Relaxed crystal structures

Li2HfS3 (C2/m), relaxed in r2SCAN:
{"group": "C2/m", "cell": {"a": 6.381, "b": 11.044, "c": 6.425, "beta": 109.45}, "sites": [["Li", "2a", 0, 0, 0], ["Li", "2d", 0, 0.5, 0.5], ["Li", "4g", 0, 0.334, 0], ["Hf", "4h", 0, 0.167, 0.5], ["S", "4i", 0.2329, 0, 0.7422], ["S", "8j", 0.2464, 0.1734, 0.2605]]}
